Relaxed structures from a DFT study of Co at the coincidence interface of Mo(110) with Ti-terminated TiN(111)

They can include metastable forms and reference structures, such as a clean host or a free molecule. Learned potentials proposed many of the starting structures, and made any amorphous part.

A periodic cell (CoMo83N39Ti52, net moment 2.1 μB), relaxed in r2SCAN with the first 40 atoms held:
175
Lattice="7.2762 2.5725 0 -1.819 12.8626 0 1.4082 1.3979 23.1221" pbc="T T T"
N 3.259 3.461 18.85
N 6.189 3.461 18.849
N 0.016 13.747 18.849
N 1.681 6.017 18.855
N 4.643 6.024 18.851
N 7.595 6.029 18.851
N 3.031 8.578 18.867
N 5.992 8.583 18.862
N 7.358 11.148 18.868
N 1.496 11.155 18.86
N 4.421 11.15 18.865
N 2.935 13.741 18.851
N 5.852 13.734 18.855
Ti 1.846 2.611 20.042
Ti 4.768 2.605 20.049
Ti 3.209 5.189 20.025
Ti 6.176 5.189 20.032
Ti 1.546 7.737 20.031
Ti 4.521 7.745 20.024
Ti 7.502 7.755 20.022
Ti 2.92 10.304 20.05
Ti 5.861 10.306 20.041
Ti -0.001 10.304 20.053
Ti 1.472 12.885 20.053
Ti 4.369 12.88 20.054
Ti 5.852 15.462 20.052
Mo 3.229 3.897 22.427
Mo 5.931 3.897 22.409
Mo 2.426 6.517 22.389
Mo 5.132 6.501 22.402
Mo 7.82 6.482 22.423
Mo 1.534 9.121 22.399
Mo 4.26 9.118 22.399
Mo 6.982 9.105 22.392
Mo 0.562 11.66 22.371
Mo 3.323 11.675 22.378
Mo 6.073 11.687 22.39
Mo -0.437 14.193 22.389
Mo 2.311 14.204 22.375
Mo 5.072 14.217 22.37
Mo 0.943 1.242 1.499
Mo 0.044 3.821 1.529
Mo 2.765 3.819 1.522
Mo 5.49 3.816 1.509
Mo 1.881 6.393 1.512
Mo 4.602 6.393 1.526
Mo 0.97 8.972 1.478
Mo 3.703 8.967 1.486
Mo 6.434 8.967 1.498
Mo 0.04 11.54 1.471
Mo 2.775 11.543 1.469
Mo 5.511 11.544 1.471
Mo 1.854 14.104 1.487
Mo 4.585 14.108 1.478
Mo 1.858 2.531 3.729
Mo 4.583 2.533 3.725
Mo 0.947 5.107 3.733
Mo 3.676 5.104 3.734
Mo 6.406 5.105 3.736
Mo 0.04 7.679 3.718
Mo 2.768 7.68 3.724
Mo 5.493 7.68 3.73
Mo -0.866 10.25 3.705
Mo 1.862 10.251 3.705
Mo 4.591 10.252 3.711
Mo 0.947 12.824 3.711
Mo 3.678 12.822 3.707
Mo 5.49 15.396 3.718
Mo 0.942 8.963 5.941
Mo 3.668 8.963 5.95
Mo 0.03 11.537 5.945
Mo 2.764 11.533 5.949
Mo 5.487 11.533 5.948
Mo 0.945 1.249 5.964
Mo 0.028 3.821 5.969
Mo 2.752 3.828 5.978
Mo 5.487 3.822 5.971
Mo 1.844 6.395 5.969
Mo 4.573 6.393 5.965
Mo 6.395 8.963 5.956
Mo 1.855 14.111 5.957
Mo 4.583 14.11 5.951
Mo 1.841 10.246 8.144
Mo 1.848 2.535 8.203
Mo 4.583 2.538 8.194
Mo 0.889 5.115 8.212
Mo 3.648 5.104 8.211
Mo 6.389 5.105 8.203
Mo -0.005 7.672 8.191
Mo 2.726 7.677 8.182
Mo 5.455 7.666 8.186
Mo 4.582 10.226 8.18
Mo -0.872 10.251 8.152
Mo 0.949 12.831 8.173
Mo 3.676 12.826 8.164
Mo 5.494 15.403 8.186
Mo 0.992 1.267 10.408
Mo 2.74 3.831 10.411
Mo 5.505 3.837 10.414
Mo 1.733 6.351 10.398
Mo 4.526 6.396 10.4
Mo 7.249 6.391 10.396
Mo 0.838 8.916 10.4
Mo 3.577 8.935 10.389
Co 6.277 8.922 10.405
Mo 5.424 11.538 10.384
Mo 0.078 11.568 10.358
Mo 2.754 11.551 10.361
Mo 1.921 14.143 10.397
Mo 4.646 14.151 10.379
Ti 1.809 2.596 12.723
Ti 4.706 2.592 12.726
Ti 0.363 5.174 12.711
Ti 3.283 5.178 12.725
Ti 6.19 5.177 12.72
Ti 4.689 7.755 12.742
Ti 6.045 10.298 12.719
Ti 1.431 12.87 12.734
Ti 4.374 12.863 12.741
Ti 5.787 15.447 12.728
Ti 1.747 7.749 12.757
Ti 0.066 10.29 12.754
Ti 3.055 10.299 12.757
N 3.261 1.734 13.928
N 1.783 4.327 13.914
N 4.703 4.321 13.921
N 7.621 4.313 13.926
N 0.253 6.902 13.896
N 3.201 6.902 13.913
N 6.134 6.901 13.913
N 1.595 9.464 13.921
N 4.566 9.473 13.908
N 0.018 12.017 13.928
N 2.96 12.022 13.928
N 5.91 12.018 13.918
N 4.365 14.591 13.929
Ti 3.229 3.461 15.126
Ti 6.154 3.457 15.123
Ti 1.709 6.042 15.123
Ti 4.649 6.043 15.127
Ti 7.578 6.04 15.123
Ti 0.15 8.602 15.13
Ti 3.108 8.613 15.134
Ti 6.05 8.619 15.12
Ti 1.527 11.166 15.131
Ti 4.481 11.17 15.129
Ti -0.013 13.739 15.122
Ti 2.92 13.737 15.123
Ti 5.856 13.739 15.125
N 1.796 2.597 16.383
N 4.723 2.596 16.386
N 3.204 5.17 16.38
N 6.142 5.169 16.381
N 1.64 7.741 16.387
N 4.592 7.742 16.383
N 7.537 7.742 16.378
N 0.074 10.31 16.395
N 3.017 10.312 16.396
N 5.965 10.31 16.39
N 1.482 12.884 16.393
N 4.414 12.882 16.394
N 5.831 15.456 16.39
Ti 1.751 4.311 17.646
Ti 3.124 6.874 17.64
Ti 6.077 6.879 17.642
Ti 1.566 9.438 17.647
Ti 4.506 9.437 17.643
Ti 7.451 9.44 17.64
Ti 5.908 12.012 17.648
Ti 4.696 4.313 17.651
Ti 7.634 4.313 17.653
Ti 0.051 12.02 17.652
Ti 2.978 12.016 17.65
Ti 1.471 14.603 17.654
Ti 4.399 14.597 17.652

A periodic cell (CoMo83N39Ti52, net moment 2.1 μB), relaxed in r2SCAN with the first 40 atoms held:
175
Lattice="7.2762 2.5725 0 -1.819 12.8626 0 1.4082 1.3979 23.1221" pbc="T T T"
N 3.259 3.461 18.85
N 6.189 3.461 18.849
N 0.016 13.747 18.849
N 1.681 6.017 18.855
N 4.643 6.024 18.851
N 7.595 6.029 18.851
N 3.031 8.578 18.867
N 5.992 8.583 18.862
N 7.358 11.148 18.868
N 1.496 11.155 18.86
N 4.421 11.15 18.865
N 2.935 13.741 18.851
N 5.852 13.734 18.855
Ti 1.846 2.611 20.042
Ti 4.768 2.605 20.049
Ti 3.209 5.189 20.025
Ti 6.176 5.189 20.032
Ti 1.546 7.737 20.031
Ti 4.521 7.745 20.024
Ti 7.502 7.755 20.022
Ti 2.92 10.304 20.05
Ti 5.861 10.306 20.041
Ti -0.001 10.304 20.053
Ti 1.472 12.885 20.053
Ti 4.369 12.88 20.054
Ti 5.852 15.462 20.052
Mo 3.229 3.897 22.427
Mo 5.931 3.897 22.409
Mo 2.426 6.517 22.389
Mo 5.132 6.501 22.402
Mo 7.82 6.482 22.423
Mo 1.534 9.121 22.399
Mo 4.26 9.118 22.399
Mo 6.982 9.105 22.392
Mo 0.562 11.66 22.371
Mo 3.323 11.675 22.378
Mo 6.073 11.687 22.39
Mo -0.437 14.193 22.389
Mo 2.311 14.204 22.375
Mo 5.072 14.217 22.37
Mo 0.946 1.24 1.498
Mo 0.047 3.82 1.529
Mo 2.767 3.819 1.521
Mo 5.491 3.817 1.51
Mo 1.885 6.393 1.513
Mo 4.605 6.393 1.525
Mo 0.972 8.971 1.477
Mo 3.706 8.97 1.485
Mo 6.435 8.967 1.497
Mo 0.043 11.54 1.471
Mo 2.778 11.543 1.469
Mo 5.513 11.546 1.472
Mo 1.857 14.104 1.488
Mo 4.586 14.108 1.477
Mo 1.862 2.532 3.731
Mo 4.587 2.532 3.725
Mo 0.95 5.106 3.731
Mo 3.681 5.106 3.735
Mo 6.412 5.104 3.733
Mo 0.046 7.68 3.717
Mo 2.769 7.68 3.723
Mo 5.498 7.68 3.728
Mo -0.863 10.251 3.704
Mo 1.866 10.252 3.707
Mo 4.594 10.252 3.712
Mo 0.95 12.823 3.711
Mo 3.684 12.823 3.706
Mo 5.497 15.396 3.719
Mo 0.946 8.964 5.946
Mo 3.674 8.963 5.949
Mo 2.764 11.535 5.949
Mo 5.495 11.538 5.938
Mo 0.95 1.248 5.964
Mo 0.029 3.828 5.975
Mo 2.762 3.822 5.972
Mo 5.495 3.821 5.969
Mo 1.852 6.393 5.958
Mo 4.581 6.394 5.965
Mo 6.401 8.968 5.961
Mo 0.044 11.533 5.953
Mo 1.863 14.109 5.958
Mo 4.588 14.109 5.952
Mo 1.858 2.533 8.2
Mo 4.59 2.536 8.197
Mo 0.92 5.106 8.202
Mo 3.66 5.103 8.2
Mo 6.398 5.104 8.203
Mo 0.011 7.679 8.164
Mo 2.737 7.672 8.179
Mo 5.441 7.689 8.201
Mo 1.876 10.229 8.173
Mo 4.564 10.245 8.176
Mo -0.867 10.251 8.151
Mo 0.954 12.83 8.175
Mo 3.688 12.827 8.168
Mo 5.504 15.403 8.185
Mo 0.997 1.269 10.41
Mo 2.744 3.821 10.412
Mo 5.512 3.824 10.412
Mo 1.794 6.389 10.394
Mo 4.506 6.373 10.382
Mo 7.26 6.387 10.403
Co 3.569 8.932 10.398
Mo 6.292 8.926 10.395
Mo 0.874 8.95 10.388
Mo 5.436 11.509 10.39
Mo 0.087 11.563 10.359
Mo 2.767 11.561 10.355
Mo 1.926 14.143 10.399
Mo 4.663 14.142 10.379
Ti 1.808 2.597 12.726
Ti 4.704 2.59 12.727
Ti 0.357 5.178 12.73
Ti 3.28 5.179 12.723
Ti 6.185 5.173 12.722
Ti 4.69 7.744 12.707
Ti 3.053 10.293 12.723
Ti 1.43 12.87 12.73
Ti 4.373 12.865 12.745
Ti 5.788 15.446 12.728
Ti 1.717 7.746 12.759
Ti 0.068 10.294 12.755
Ti 6.045 10.316 12.77
N 3.26 1.732 13.929
N 1.78 4.327 13.917
N 4.701 4.32 13.921
N 7.617 4.313 13.925
N 0.244 6.899 13.918
N 3.193 6.904 13.906
N 6.126 6.906 13.905
N 1.595 9.468 13.917
N 4.563 9.47 13.894
N 0.018 12.02 13.929
N 2.957 12.014 13.92
N 5.908 12.031 13.93
N 4.364 14.591 13.93
Ti 3.226 3.462 15.125
Ti 6.153 3.455 15.123
Ti 1.711 6.044 15.131
Ti 4.644 6.044 15.124
Ti 7.575 6.039 15.127
Ti 0.156 8.608 15.14
Ti 3.102 8.615 15.122
Ti 6.04 8.614 15.123
Ti 1.528 11.168 15.126
Ti 4.472 11.169 15.128
Ti -0.014 13.741 15.123
Ti 2.917 13.739 15.123
Ti 5.856 13.737 15.128
N 1.794 2.598 16.383
N 4.723 2.595 16.386
N 3.204 5.169 16.381
N 6.139 5.17 16.38
N 1.64 7.741 16.388
N 4.587 7.742 16.38
N 7.535 7.741 16.381
N 0.073 10.312 16.398
N 3.016 10.31 16.392
N 5.963 10.312 16.392
N 1.481 12.883 16.392
N 4.412 12.882 16.394
N 5.83 15.458 16.39
Ti 1.751 4.31 17.648
Ti 3.124 6.875 17.639
Ti 6.077 6.88 17.641
Ti 1.566 9.437 17.646
Ti 4.505 9.437 17.643
Ti 7.45 9.44 17.642
Ti 2.977 12.016 17.649
Ti 5.906 12.012 17.649
Ti 4.695 4.313 17.65
Ti 7.633 4.315 17.653
Ti 0.05 12.02 17.652
Ti 1.471 14.602 17.653
Ti 4.4 14.598 17.654

A periodic cell (CoMo83N39Ti52, net moment 2.3 μB), relaxed in r2SCAN with the first 40 atoms held:
175
Lattice="7.2762 2.5725 0 -1.819 12.8626 0 1.4082 1.3979 23.1221" pbc="T T T"
N 3.259 3.461 18.85
N 6.189 3.461 18.849
N 0.016 13.747 18.849
N 1.681 6.017 18.855
N 4.643 6.024 18.851
N 7.595 6.029 18.851
N 3.031 8.578 18.867
N 5.992 8.583 18.862
N 7.358 11.148 18.868
N 1.496 11.155 18.86
N 4.421 11.15 18.865
N 2.935 13.741 18.851
N 5.852 13.734 18.855
Ti 1.846 2.611 20.042
Ti 4.768 2.605 20.049
Ti 3.209 5.189 20.025
Ti 6.176 5.189 20.032
Ti 1.546 7.737 20.031
Ti 4.521 7.745 20.024
Ti 7.502 7.755 20.022
Ti 2.92 10.304 20.05
Ti 5.861 10.306 20.041
Ti -0.001 10.304 20.053
Ti 1.472 12.885 20.053
Ti 4.369 12.88 20.054
Ti 5.852 15.462 20.052
Mo 3.229 3.897 22.427
Mo 5.931 3.897 22.409
Mo 2.426 6.517 22.389
Mo 5.132 6.501 22.402
Mo 7.82 6.482 22.423
Mo 1.534 9.121 22.399
Mo 4.26 9.118 22.399
Mo 6.982 9.105 22.392
Mo 0.562 11.66 22.371
Mo 3.323 11.675 22.378
Mo 6.073 11.687 22.39
Mo -0.437 14.193 22.389
Mo 2.311 14.204 22.375
Mo 5.072 14.217 22.37
Mo 0.946 1.243 1.497
Mo 0.048 3.821 1.527
Mo 2.768 3.819 1.521
Mo 5.493 3.817 1.507
Mo 1.887 6.394 1.513
Mo 4.607 6.393 1.525
Mo 0.972 8.974 1.476
Mo 3.706 8.97 1.484
Mo 6.436 8.968 1.498
Mo 0.043 11.542 1.471
Mo 2.778 11.545 1.468
Mo 5.513 11.546 1.47
Mo 1.857 14.104 1.487
Mo 4.588 14.109 1.476
Mo 1.864 2.531 3.728
Mo 4.591 2.536 3.718
Mo 0.954 5.108 3.731
Mo 3.685 5.104 3.734
Mo 6.42 5.1 3.739
Mo 0.045 7.684 3.715
Mo 2.772 7.682 3.72
Mo 5.5 7.682 3.725
Mo -0.865 10.252 3.699
Mo 1.867 10.255 3.703
Mo 4.589 10.259 3.714
Mo 0.951 12.826 3.707
Mo 3.682 12.827 3.704
Mo 5.497 15.395 3.717
Mo 0.948 8.972 5.939
Mo 3.678 8.968 5.943
Mo 0.04 11.547 5.944
Mo 5.494 11.546 5.937
Mo 4.588 14.114 5.944
Mo 0.973 1.235 5.986
Mo 0.034 3.82 5.964
Mo 2.766 3.818 5.965
Mo 5.496 3.817 5.965
Mo 1.856 6.393 5.957
Mo 4.584 6.392 5.962
Mo 6.405 8.968 5.95
Mo 2.745 11.556 5.959
Mo 1.863 14.11 5.951
Mo -0.845 10.284 8.143
Mo 1.853 10.264 8.136
Mo 4.573 10.265 8.137
Mo 1.854 2.53 8.192
Mo 4.565 2.509 8.185
Mo 0.927 5.103 8.187
Mo 3.665 5.096 8.193
Mo 6.397 5.089 8.198
Mo 0.013 7.688 8.155
Mo 2.74 7.68 8.167
Mo 5.471 7.678 8.181
Co 0.952 12.847 8.156
Mo 3.68 12.833 8.153
Mo 5.502 15.398 8.179
Mo 0.049 11.571 10.342
Mo 2.748 11.583 10.312
Mo 1.015 1.251 10.379
Mo 2.745 3.805 10.404
Mo 5.509 3.82 10.411
Mo 1.776 6.351 10.38
Mo 4.513 6.356 10.389
Mo 7.264 6.365 10.4
Mo 3.597 8.943 10.385
Mo 6.324 8.934 10.382
Mo 0.87 8.967 10.391
Mo 5.448 11.547 10.381
Mo 1.925 14.13 10.383
Mo 4.652 14.149 10.373
Ti 1.809 2.594 12.721
Ti 4.708 2.596 12.73
Ti 0.351 5.175 12.73
Ti 3.277 5.175 12.725
Ti 6.188 5.172 12.724
Ti 1.722 7.743 12.747
Ti 4.685 7.747 12.738
Ti 3.041 10.299 12.742
Ti 1.429 12.88 12.726
Ti 4.371 12.864 12.74
Ti 5.789 15.447 12.72
Ti 0.066 10.29 12.76
Ti 6.024 10.308 12.758
N 3.261 1.735 13.925
N 1.78 4.324 13.915
N 4.7 4.32 13.922
N 7.619 4.312 13.922
N 0.239 6.901 13.911
N 3.189 6.904 13.909
N 6.127 6.902 13.911
N 1.592 9.462 13.922
N 4.551 9.469 13.913
N 0.017 12.02 13.923
N 2.953 12.024 13.92
N 5.905 12.028 13.927
N 4.366 14.592 13.925
Ti 3.227 3.461 15.126
Ti 6.155 3.455 15.123
Ti 1.708 6.043 15.131
Ti 4.644 6.041 15.129
Ti 7.576 6.037 15.126
Ti 0.147 8.606 15.137
Ti 3.096 8.613 15.132
Ti 6.043 8.615 15.133
Ti 1.525 11.171 15.129
Ti 4.471 11.174 15.131
Ti -0.014 13.74 15.121
Ti 2.918 13.739 15.122
Ti 5.856 13.741 15.127
N 1.795 2.597 16.383
N 4.723 2.596 16.386
N 3.202 5.168 16.38
N 6.139 5.169 16.381
N 1.636 7.74 16.389
N 4.586 7.741 16.384
N 7.534 7.74 16.381
N 0.073 10.312 16.396
N 3.014 10.312 16.395
N 5.961 10.312 16.392
N 1.481 12.884 16.392
N 4.412 12.883 16.394
N 5.83 15.457 16.389
Ti 1.75 4.311 17.647
Ti 3.124 6.873 17.641
Ti 6.077 6.878 17.643
Ti 1.565 9.437 17.647
Ti 4.505 9.437 17.644
Ti 7.45 9.44 17.642
Ti 2.976 12.016 17.649
Ti 5.906 12.012 17.648
Ti 4.695 4.313 17.651
Ti 7.634 4.313 17.653
Ti 0.049 12.02 17.652
Ti 1.471 14.602 17.654
Ti 4.399 14.597 17.653

A slab (CoMo83N39Ti52, net moment 10 μB), relaxed in r2SCAN with the first 40 atoms held:
175
Lattice="7.2762 2.5725 0 -1.819 12.8626 0 0 0 33.65" pbc="T T F"
N 1.835 0.884 12.577
N 0.319 3.456 12.578
N 3.259 3.461 12.578
N 6.189 3.461 12.577
N 1.681 6.017 12.583
N 4.643 6.024 12.578
N 0.082 8.575 12.595
N 3.031 8.578 12.595
N 5.992 8.583 12.59
N -1.424 11.161 12.583
N 1.496 11.155 12.588
N 4.421 11.15 12.592
N 2.935 13.741 12.579
Ti 1.846 2.611 13.77
Ti 4.768 2.605 13.777
Ti 0.226 5.182 13.75
Ti 3.209 5.189 13.752
Ti 6.176 5.189 13.76
Ti 1.546 7.737 13.759
Ti 4.521 7.745 13.751
Ti -0.001 10.304 13.781
Ti 2.92 10.304 13.777
Ti 5.861 10.306 13.769
Ti -1.424 12.889 13.78
Ti 1.472 12.885 13.781
Ti 4.369 12.88 13.781
Mo 1.382 1.33 16.116
Mo 5.931 3.897 16.137
Mo -0.294 6.532 16.12
Mo 2.426 6.517 16.117
Mo 5.132 6.501 16.129
Mo -1.203 9.114 16.118
Mo 1.534 9.121 16.127
Mo 4.26 9.118 16.127
Mo 0.562 11.66 16.099
Mo 3.323 11.675 16.106
Mo 2.311 14.204 16.103
Mo 5.072 14.217 16.098
Mo 0.544 3.909 16.151
Mo 3.229 3.897 16.155
Ti 1.795 2.604 6.5
Ti 4.732 2.603 6.501
Ti 0.252 5.179 6.499
Ti 3.193 5.178 6.499
Ti 6.132 5.177 6.5
Ti 1.647 7.751 6.5
Ti 4.588 7.751 6.5
Ti 0.105 10.322 6.502
Ti 3.043 10.323 6.502
Ti 5.983 10.323 6.501
Ti -1.427 12.893 6.501
Ti 1.509 12.894 6.502
Ti 4.445 12.894 6.502
N 0.342 1.745 7.635
N 3.278 1.745 7.637
N 1.742 4.319 7.634
N 4.68 4.318 7.634
N 0.196 6.888 7.636
N 3.137 6.89 7.635
N 6.078 6.891 7.634
N 1.591 9.459 7.639
N 4.531 9.46 7.637
N 0.055 12.032 7.64
N 2.991 12.032 7.64
N 5.929 12.031 7.64
N 4.395 14.606 7.638
Ti 1.824 0.884 8.855
Ti 0.289 3.459 8.851
Ti 3.228 3.459 8.852
Ti 6.165 3.458 8.854
Ti 1.683 6.029 8.852
Ti 4.625 6.031 8.851
Ti 0.136 8.598 8.857
Ti 3.076 8.599 8.855
Ti 6.017 8.601 8.854
Ti -1.401 11.171 8.857
Ti 1.536 11.17 8.857
Ti 4.473 11.169 8.858
Ti 2.94 13.745 8.856
N 1.789 2.6 10.114
N 4.723 2.6 10.116
N 0.242 5.168 10.114
N 3.186 5.169 10.113
N 6.127 5.171 10.113
N 1.625 7.738 10.118
N 4.571 7.739 10.115
N 0.08 10.311 10.122
N 3.017 10.31 10.122
N 5.958 10.31 10.121
N -1.441 12.889 10.118
N 1.49 12.887 10.12
N 4.422 12.885 10.121
Ti 0.354 1.743 11.386
Ti 3.289 1.742 11.387
Ti 1.744 4.31 11.38
Ti 4.69 4.313 11.383
Ti 0.168 6.869 11.377
Ti 3.118 6.873 11.375
Ti 6.07 6.878 11.376
Ti 1.562 9.44 11.381
Ti 4.5 9.439 11.379
Ti 0.05 12.024 11.383
Ti 2.976 12.02 11.382
Ti 5.905 12.016 11.381
Ti 4.4 14.601 11.385
Mo 2.362 2.64 18.342
Mo 5.093 2.642 18.332
Mo 0.58 7.796 18.341
Mo -0.346 10.373 18.319
Mo 2.39 10.374 18.324
Mo 5.124 10.372 18.333
Mo -1.271 12.934 18.321
Mo 1.461 12.94 18.317
Mo 4.194 12.945 18.315
Mo -0.368 2.644 18.353
Mo 1.465 5.223 18.372
Mo 4.183 5.222 18.362
Mo 3.304 7.797 18.359
Mo 6.023 7.797 18.368
Mo 1.463 1.36 20.56
Mo 0.561 3.933 20.572
Mo 3.289 3.931 20.57
Mo 6.012 3.933 20.56
Mo -0.352 6.512 20.57
Mo 2.378 6.511 20.573
Mo 5.108 6.507 20.573
Mo -1.256 9.081 20.552
Mo 1.469 9.085 20.562
Mo 4.197 9.085 20.565
Mo 0.561 11.653 20.553
Mo 3.291 11.653 20.553
Mo 2.373 14.222 20.557
Mo 5.105 14.224 20.554
Mo -0.349 2.646 22.805
Mo 2.377 2.65 22.797
Mo 5.107 2.649 22.793
Mo 1.468 5.222 22.8
Mo 4.197 5.221 22.803
Mo 0.56 7.797 22.799
Mo 3.289 7.797 22.799
Mo 6.017 7.796 22.8
Mo -0.351 10.366 22.788
Mo 2.38 10.367 22.79
Mo 5.106 10.372 22.799
Mo -1.262 12.938 22.79
Mo 1.469 12.938 22.786
Mo 4.2 12.939 22.787
Mo 1.487 1.344 25.043
Mo 0.557 3.932 25.04
Mo 3.283 3.931 25.041
Mo 6.017 3.929 25.04
Mo -0.349 6.511 25.041
Mo 2.377 6.509 25.045
Mo 5.104 6.507 25.043
Mo -1.26 9.088 25.038
Mo 1.473 9.087 25.038
Mo 4.198 9.085 25.038
Mo 0.553 11.646 25.011
Mo 3.27 11.672 25.041
Mo 2.386 14.233 25.012
Mo 5.107 14.226 25.031
Mo 2.366 2.643 27.146
Mo 5.098 2.619 27.146
Mo -0.34 10.397 27.145
Mo 2.391 10.375 27.145
Mo -1.268 12.942 27.144
Co 1.469 12.939 27.065
Mo 4.207 12.935 27.144
Mo -0.342 2.639 27.155
Mo 1.47 5.223 27.166
Mo 4.197 5.209 27.159
Mo 0.56 7.81 27.158
Mo 3.286 7.797 27.165
Mo 6.016 7.796 27.163
Mo 5.098 10.38 27.154

A slab (CoMo84N39Ti52, net moment 10 μB), relaxed in r2SCAN with the first 40 atoms held:
176
Lattice="7.2762 2.5725 0 -1.819 12.8626 0 0 0 33.65" pbc="T T F"
N 1.835 0.884 12.577
N 0.319 3.456 12.578
N 3.259 3.461 12.578
N 6.189 3.461 12.577
N 1.681 6.017 12.583
N 4.643 6.024 12.578
N 0.082 8.575 12.595
N 3.031 8.578 12.595
N 5.992 8.583 12.59
N -1.424 11.161 12.583
N 1.496 11.155 12.588
N 4.421 11.15 12.592
N 2.935 13.741 12.579
Ti 1.846 2.611 13.77
Ti 4.768 2.605 13.777
Ti 0.226 5.182 13.75
Ti 3.209 5.189 13.752
Ti 6.176 5.189 13.76
Ti 1.546 7.737 13.759
Ti 4.521 7.745 13.751
Ti -0.001 10.304 13.781
Ti 2.92 10.304 13.777
Ti 5.861 10.306 13.769
Ti -1.424 12.889 13.78
Ti 1.472 12.885 13.781
Ti 4.369 12.88 13.781
Mo 1.382 1.33 16.116
Mo 5.931 3.897 16.137
Mo -0.294 6.532 16.12
Mo 2.426 6.517 16.117
Mo 5.132 6.501 16.129
Mo -1.203 9.114 16.118
Mo 1.534 9.121 16.127
Mo 4.26 9.118 16.127
Mo 0.562 11.66 16.099
Mo 3.323 11.675 16.106
Mo 2.311 14.204 16.103
Mo 5.072 14.217 16.098
Mo 0.544 3.909 16.151
Mo 3.229 3.897 16.155
Ti 1.795 2.604 6.5
Ti 4.732 2.603 6.501
Ti 0.252 5.179 6.499
Ti 3.193 5.178 6.499
Ti 6.132 5.177 6.5
Ti 1.647 7.751 6.501
Ti 4.588 7.751 6.5
Ti 0.105 10.322 6.502
Ti 3.043 10.323 6.502
Ti 5.983 10.323 6.502
Ti -1.427 12.893 6.501
Ti 1.509 12.894 6.502
Ti 4.445 12.894 6.502
N 0.342 1.745 7.635
N 3.278 1.745 7.637
N 1.742 4.319 7.634
N 4.68 4.319 7.634
N 0.196 6.888 7.636
N 3.137 6.89 7.635
N 6.078 6.891 7.634
N 1.591 9.459 7.639
N 4.531 9.46 7.638
N 0.055 12.032 7.64
N 2.991 12.032 7.641
N 5.929 12.031 7.64
N 4.395 14.606 7.639
Ti 1.824 0.884 8.855
Ti 0.289 3.459 8.851
Ti 3.228 3.459 8.852
Ti 6.165 3.458 8.854
Ti 1.683 6.029 8.852
Ti 4.625 6.031 8.851
Ti 0.136 8.598 8.857
Ti 3.076 8.599 8.856
Ti 6.017 8.601 8.854
Ti -1.401 11.171 8.857
Ti 1.536 11.17 8.858
Ti 4.473 11.169 8.858
Ti 2.94 13.745 8.857
N 1.789 2.6 10.114
N 4.723 2.6 10.116
N 0.242 5.168 10.114
N 3.186 5.169 10.113
N 6.127 5.171 10.113
N 1.625 7.738 10.118
N 4.571 7.739 10.115
N 0.08 10.311 10.122
N 3.017 10.31 10.122
N 5.958 10.31 10.121
N -1.441 12.889 10.118
N 1.49 12.887 10.12
N 4.422 12.885 10.121
Ti 0.354 1.743 11.386
Ti 3.289 1.742 11.386
Ti 1.744 4.31 11.38
Ti 4.69 4.313 11.383
Ti 0.168 6.869 11.377
Ti 3.118 6.873 11.375
Ti 6.07 6.878 11.377
Ti 1.562 9.44 11.381
Ti 4.5 9.439 11.379
Ti 0.05 12.024 11.383
Ti 2.977 12.02 11.382
Ti 5.905 12.016 11.381
Ti 4.4 14.601 11.385
Mo 2.362 2.64 18.343
Mo 5.093 2.642 18.331
Mo 0.579 7.797 18.342
Mo -0.346 10.374 18.318
Mo 2.39 10.373 18.323
Mo 5.123 10.372 18.33
Mo -1.271 12.935 18.321
Mo 1.462 12.94 18.316
Mo 4.195 12.945 18.316
Mo -0.368 2.646 18.351
Mo 1.465 5.223 18.37
Mo 4.185 5.221 18.365
Mo 3.304 7.796 18.357
Mo 6.024 7.798 18.37
Mo 1.464 1.362 20.558
Mo 0.561 3.932 20.573
Mo 3.288 3.931 20.569
Mo 6.014 3.931 20.566
Mo -0.354 6.51 20.567
Mo 2.377 6.51 20.573
Mo 5.108 6.506 20.572
Mo -1.257 9.082 20.557
Mo 1.471 9.084 20.561
Mo 4.196 9.085 20.567
Mo 0.561 11.654 20.553
Mo 3.292 11.654 20.554
Mo 2.374 14.223 20.558
Mo 5.105 14.224 20.553
Mo -0.348 2.649 22.803
Mo 2.38 2.648 22.8
Mo 5.105 2.651 22.792
Mo 1.468 5.223 22.802
Mo 4.198 5.223 22.804
Mo 0.559 7.797 22.799
Mo 3.291 7.793 22.796
Mo 6.017 7.796 22.801
Mo -0.351 10.368 22.783
Mo 2.377 10.367 22.789
Mo 5.105 10.369 22.797
Mo -1.259 12.936 22.795
Mo 1.47 12.938 22.793
Mo 4.198 12.941 22.787
Mo 1.486 1.361 25.038
Mo 0.561 3.934 25.045
Mo 3.292 3.933 25.041
Mo 6.023 3.936 25.036
Mo -0.367 6.51 25.042
Mo 2.374 6.507 25.04
Mo 5.105 6.508 25.043
Mo -1.263 9.088 25.034
Mo 1.45 9.062 25.005
Mo 4.19 9.08 25.04
Mo 0.562 11.65 25.031
Mo 3.287 11.655 25.032
Mo 2.385 14.227 25.035
Mo 5.125 14.246 25.002
Mo 0.55 7.799 27.149
Mo -1.251 12.936 27.148
Mo -0.344 2.647 27.163
Mo 2.389 2.642 27.17
Mo 5.107 2.654 27.168
Mo 1.468 5.224 27.163
Mo 4.201 5.222 27.165
Mo 3.289 7.79 27.167
Mo 6.01 7.802 27.17
Mo 2.357 10.338 27.178
Mo -0.352 10.367 27.17
Mo 5.083 10.377 27.23
Mo 1.49 12.93 27.229
Mo 4.215 12.97 27.177
Co 3.289 11.653 28.935
